Relaxed crystal structures

BaSrZrSnO6 (F-43m), relaxed in r2SCAN:
{"group": "F-43m", "cell": {"a": 8.27}, "sites": [["Ba", "4a", 0, 0, 0], ["Sr", "4b", 0.5, 0.5, 0.5], ["Zr", "4c", 0.25, 0.25, 0.25], ["Sn", "4d", 0.75, 0.75, 0.75], ["O", "24g", 0.5016, 0.25, 0.25]]}

Ba2ZrSnO6 (P4/mmm), relaxed in r2SCAN:
{"group": "P4/mmm", "cell": {"a": 4.18, "c": 8.296}, "sites": [["Ba", "2h", 0.5, 0.5, 0.2463], ["Sn", "1a", 0, 0, 0], ["Zr", "1b", 0, 0, 0.5], ["O", "2f", 0, 0.5, 0], ["O", "2e", 0, 0.5, 0.5], ["O", "2g", 0, 0, 0.2467]]}

ZrSnCl6 (R-3), relaxed in r2SCAN:
{"group": "R-3", "cell": {"a": 6.537, "c": 18.187}, "sites": [["Zr", "3a", 0, 0, 0], ["Sn", "3b", 0, 0, 0.5], ["Cl", "18f", 0.3197, 0.3013, 0.0781]]}

ZrSnCl6 (P-31c), relaxed in r2SCAN:
{"group": "P-31c", "cell": {"a": 6.959, "c": 11.954}, "sites": [["Sn", "2a", 0, 0, 0.25], ["Zr", "2c", "1/3", "2/3", 0.25], ["Cl", "12i", 0.3241, 0.3702, 0.1304]]}

SrZrCl6 (P-31c), relaxed in r2SCAN:
{"group": "P-31c", "cell": {"a": 7.113, "c": 12.023}, "sites": [["Sr", "2a", 0, 0, 0.25], ["Zr", "2c", "1/3", "2/3", 0.25], ["Cl", "12i", 0.0547, 0.3772, 0.1301]]}

ZrSnCl6 (P31c), relaxed in r2SCAN:
{"group": "P31c", "cell": {"a": 6.942, "c": 11.942}, "sites": [["Zr", "2b", "1/3", "2/3", 0], ["Sn", "2a", 0, 0, 0.0119], ["Cl", "6c", 0.02, 0.4008, 0.1126], ["Cl", "6c", 0.0742, 0.7303, 0.8757]]}
